Relaxed structures: FrLuSe2

Films of FrLuSe2 with (11-20) faces were cut to different thicknesses. Each has the bulk's composition, and bare surfaces. Indices refer to the conventional cell of the ordered crystal (R-3m). The in-plane lattice was held at the bulk's, and all atoms relaxed.

FrLuSe2 (R-3m), relaxed in PBEsol:
{"group": "R-3m", "cell": {"a": 4.123, "c": 25.079}, "sites": [["Fr", "3a", 0, 0, 0], ["Lu", "3b", 0, 0, 0.5], ["Se", "6c", 0, 0, 0.2269]]}

FrLuSe2 (R-3m), relaxed in r2SCAN+rVV10:
{"group": "R-3m", "cell": {"a": 4.142, "c": 25.348}, "sites": [["Fr", "3a", 0, 0, 0], ["Lu", "3b", 0, 0, 0.5], ["Se", "6c", 0, 0, 0.2265]]}

The (11-20) surface of FrLuSe2 (R-3m), 4.1 Å film, relaxed in HSE06:
8
Lattice="8.8062 -0.0118 0 -1.9907 6.9912 0 0 0 15.0614" pbc="T T F"
Fr -0.995 3.496 6.036
Se 2.342 1.36 6.359
Se 4.473 5.619 6.359
Lu 4.403 -0.006 7.452
Lu 3.408 3.49 7.609
Se 5.468 2.124 8.702
Se 1.347 4.856 8.702
Fr 0 0 9.025

The (11-20) surface of FrLuSe2 (R-3m), 4.1 Å film, relaxed in PBEsol:
8
Lattice="8.6918 -0.0001 0 -1.9556 6.8681 0 0 0 15.0614" pbc="T T F"
Fr -0.978 3.434 6.088
Se 2.293 1.341 6.368
Se 4.443 5.527 6.368
Lu 4.346 0 7.444
Lu 3.368 3.434 7.617
Se 5.421 2.093 8.693
Se 1.315 4.775 8.693
Fr 0 0 8.974

The (11-20) surface of FrLuSe2 (R-3m), 4.1 Å film, relaxed in r2SCAN:
8
Lattice="8.8321 0.0079 0 -1.9809 6.9567 0 0 0 15.0614" pbc="T T F"
Fr -0.99 3.478 6.038
Se 2.366 1.357 6.356
Se 4.485 5.608 6.356
Lu 4.416 0.004 7.461
Lu 3.426 3.482 7.6
Se 5.475 2.129 8.706
Se 1.376 4.835 8.706
Fr 0 0 9.023

The (11-20) surface of FrLuSe2 (R-3m), 4.1 Å film, relaxed in r2SCAN+rVV10:
8
Lattice="8.7812 0.0138 0 -1.9648 6.9002 0 0 0 15.0614" pbc="T T F"
Fr -0.982 3.45 6.056
Se 2.343 1.344 6.35
Se 4.474 5.57 6.35
Lu 4.391 0.007 7.462
Lu 3.408 3.457 7.6
Se 5.456 2.12 8.711
Se 1.36 4.794 8.711
Fr 0 0 9.006

The (11-20) surface of FrLuSe2 (R-3m), 6.2 Å film, relaxed in HSE06:
12
Lattice="8.8062 -0.0118 0 -1.9907 6.9912 0 0 0 17.1228" pbc="T T F"
Fr -0.995 3.496 5.85
Se 2.456 1.748 6.404
Se 4.359 5.231 6.404
Lu 4.403 -0.006 6.853
Fr 0 0 8.561
Se 5.671 1.736 8.561
Lu 3.408 3.49 8.561
Se 1.144 5.243 8.561
Lu 4.403 -0.006 10.27
Se 2.456 1.748 10.718
Se 4.359 5.231 10.718
Fr -0.995 3.496 11.273

The (11-20) surface of FrLuSe2 (R-3m), 6.2 Å film, relaxed in PBEsol:
12
Lattice="8.6918 -0.0001 0 -1.9556 6.8681 0 0 0 17.1228" pbc="T T F"
Fr -0.978 3.434 5.943
Se 2.407 1.737 6.441
Se 4.329 5.131 6.441
Lu 4.346 0 6.873
Fr 0 0 8.561
Se 5.612 1.716 8.561
Lu 3.368 3.434 8.561
Se 1.124 5.152 8.561
Lu 4.346 0 10.25
Se 2.407 1.737 10.681
Se 4.329 5.131 10.681
Fr -0.978 3.434 11.18

The (11-20) surface of FrLuSe2 (R-3m), 6.2 Å film, relaxed in r2SCAN:
12
Lattice="8.8321 0.0079 0 -1.9809 6.9567 0 0 0 17.1228" pbc="T T F"
Fr -0.99 3.478 5.872
Se 2.472 1.748 6.413
Se 4.38 5.217 6.413
Lu 4.416 0.004 6.862
Fr 0 0 8.561
Se 5.681 1.742 8.561
Lu 3.426 3.482 8.561
Se 1.171 5.222 8.561
Lu 4.416 0.004 10.261
Se 2.472 1.748 10.71
Se 4.38 5.217 10.71
Fr -0.99 3.478 11.251

The (11-20) surface of FrLuSe2 (R-3m), 6.2 Å film, relaxed in r2SCAN+rVV10:
12
Lattice="8.7812 0.0138 0 -1.9648 6.9002 0 0 0 17.1228" pbc="T T F"
Fr -0.982 3.45 5.916
Se 2.443 1.741 6.421
Se 4.374 5.173 6.421
Lu 4.391 0.007 6.862
Fr 0 0 8.561
Se 5.657 1.734 8.561
Lu 3.408 3.457 8.561
Se 1.16 5.18 8.561
Lu 4.391 0.007 10.261
Se 2.443 1.741 10.702
Se 4.374 5.173 10.702
Fr -0.982 3.45 11.206

The (11-20) surface of FrLuSe2 (R-3m), 8.2 Å film, relaxed in HSE06:
16
Lattice="8.8062 -0.0118 0 -1.9907 6.9912 0 0 0 19.1842" pbc="T T F"
Fr -0.995 3.496 5.864
Se 2.495 1.706 6.284
Se 4.32 5.273 6.284
Lu 4.403 -0.006 7.075
Lu 3.408 3.49 8.212
Fr 0 0 8.263
Se 5.599 1.732 8.698
Se 1.217 5.247 8.698
Se 2.212 1.752 10.486
Se 4.603 5.228 10.486
Fr -0.995 3.496 10.921
Lu 4.403 -0.006 10.973
Lu 3.408 3.49 12.109
Se 5.316 1.778 12.9
Se 1.5 5.202 12.9
Fr 0 0 13.32

The (11-20) surface of FrLuSe2 (R-3m), 8.2 Å film, relaxed in PBEsol:
16
Lattice="8.6918 -0.0001 0 -1.9556 6.8681 0 0 0 19.1842" pbc="T T F"
Fr -0.978 3.434 6.01
Se 2.443 1.694 6.344
Se 4.293 5.174 6.344
Lu 4.346 0 7.099
Fr 0 0 8.288
Lu 3.368 3.434 8.258
Se 5.541 1.697 8.724
Se 1.195 5.171 8.724
Se 2.173 1.737 10.46
Se 4.563 5.131 10.46
Lu 4.346 0 10.926
Fr -0.978 3.434 10.897
Lu 3.368 3.434 12.086
Se 5.271 1.74 12.84
Se 1.465 5.128 12.84
Fr 0 0 13.174

The (11-20) surface of FrLuSe2 (R-3m), 8.2 Å film, relaxed in r2SCAN:
16
Lattice="8.8321 0.0079 0 -1.9809 6.9567 0 0 0 19.1842" pbc="T T F"
Fr -0.99 3.478 5.901
Se 2.51 1.707 6.299
Se 4.341 5.258 6.299
Lu 4.416 0.004 7.083
Lu 3.426 3.482 8.216
Fr 0 0 8.275
Se 5.61 1.733 8.698
Se 1.241 5.231 8.698
Se 2.232 1.753 10.486
Se 4.62 5.212 10.486
Fr -0.99 3.478 10.909
Lu 4.416 0.004 10.968
Lu 3.426 3.482 12.102
Se 5.332 1.779 12.885
Se 1.519 5.185 12.885
Fr 0 0 13.283

The (11-20) surface of FrLuSe2 (R-3m), 8.2 Å film, relaxed in r2SCAN+rVV10:
16
Lattice="8.7812 0.0138 0 -1.9648 6.9002 0 0 0 19.1842" pbc="T T F"
Fr -0.982 3.45 5.971
Se 2.478 1.702 6.317
Se 4.338 5.212 6.317
Lu 4.391 0.007 7.077
Lu 3.408 3.457 8.24
Fr 0 0 8.293
Se 5.587 1.716 8.707
Se 1.229 5.198 8.707
Se 2.212 1.748 10.477
Se 4.605 5.166 10.477
Lu 4.391 0.007 10.944
Fr -0.982 3.45 10.891
Lu 3.408 3.457 12.107
Se 5.32 1.762 12.867
Se 1.496 5.152 12.867
Fr 0 0 13.213

The (11-20) surface of FrLuSe2 (R-3m), 10.3 Å film, relaxed in HSE06:
20
Lattice="8.8062 -0.0118 0 -1.9907 6.9912 0 0 0 21.2456" pbc="T T F"
Fr -0.995 3.496 5.779
Se 2.445 1.735 6.342
Se 4.371 5.245 6.342
Lu 4.403 -0.006 6.902
Fr 0 0 8.389
Lu 3.408 3.49 8.399
Se 5.609 1.669 8.591
Se 1.207 5.31 8.591
Lu 4.403 -0.006 10.623
Se 2.332 1.916 10.623
Fr -0.995 3.496 10.623
Se 4.483 5.064 10.623
Se 5.609 1.669 12.655
Se 1.207 5.31 12.655
Lu 3.408 3.49 12.846
Fr 0 0 12.856
Lu 4.403 -0.006 14.344
Se 2.445 1.735 14.904
Se 4.371 5.245 14.904
Fr -0.995 3.496 15.467

The (11-20) surface of FrLuSe2 (R-3m), 10.3 Å film, relaxed in PBEsol:
20
Lattice="8.6918 -0.0001 0 -1.9556 6.8681 0 0 0 21.2456" pbc="T T F"
Fr -0.978 3.434 5.936
Se 2.394 1.72 6.416
Se 4.342 5.149 6.416
Lu 4.346 0 6.948
Fr 0 0 8.435
Lu 3.368 3.434 8.441
Se 5.548 1.646 8.629
Se 1.189 5.222 8.629
Lu 4.346 0 10.623
Se 2.284 1.89 10.623
Fr -0.978 3.434 10.623
Se 4.452 4.978 10.623
Se 5.548 1.646 12.616
Se 1.189 5.222 12.616
Fr 0 0 12.81
Lu 3.368 3.434 12.804
Lu 4.346 0 14.297
Se 2.394 1.72 14.829
Se 4.342 5.149 14.829
Fr -0.978 3.434 15.309

The (11-20) surface of FrLuSe2 (R-3m), 10.3 Å film, relaxed in r2SCAN:
20
Lattice="8.8321 0.0079 0 -1.9809 6.9567 0 0 0 21.2456" pbc="T T F"
Fr -0.99 3.478 5.828
Se 2.46 1.736 6.363
Se 4.391 5.229 6.363
Lu 4.416 0.004 6.918
Fr 0 0 8.406
Lu 3.426 3.482 8.409
Se 5.619 1.672 8.6
Se 1.233 5.293 8.6
Lu 4.416 0.004 10.623
Se 2.345 1.915 10.623
Fr -0.99 3.478 10.623
Se 4.506 5.05 10.623
Se 5.619 1.672 12.646
Se 1.233 5.293 12.646
Fr 0 0 12.84
Lu 3.426 3.482 12.836
Lu 4.416 0.004 14.328
Se 2.46 1.736 14.883
Se 4.391 5.229 14.883
Fr -0.99 3.478 15.418

The (11-20) surface of FrLuSe2 (R-3m), 10.3 Å film, relaxed in r2SCAN+rVV10:
20
Lattice="8.7812 0.0138 0 -1.9648 6.9002 0 0 0 21.2456" pbc="T T F"
Fr -0.982 3.45 5.912
Se 2.428 1.726 6.385
Se 4.389 5.188 6.385
Lu 4.391 0.007 6.923
Fr 0 0 8.433
Lu 3.408 3.457 8.424
Se 5.594 1.661 8.613
Se 1.223 5.253 8.613
Lu 4.391 0.007 10.623
Se 2.325 1.902 10.623
Fr -0.982 3.45 10.623
Se 4.492 5.012 10.623
Se 5.594 1.661 12.633
Se 1.223 5.253 12.633
Fr 0 0 12.813
Lu 3.408 3.457 12.821
Lu 4.391 0.007 14.322
Se 2.428 1.726 14.861
Se 4.389 5.188 14.861
Fr -0.982 3.45 15.333
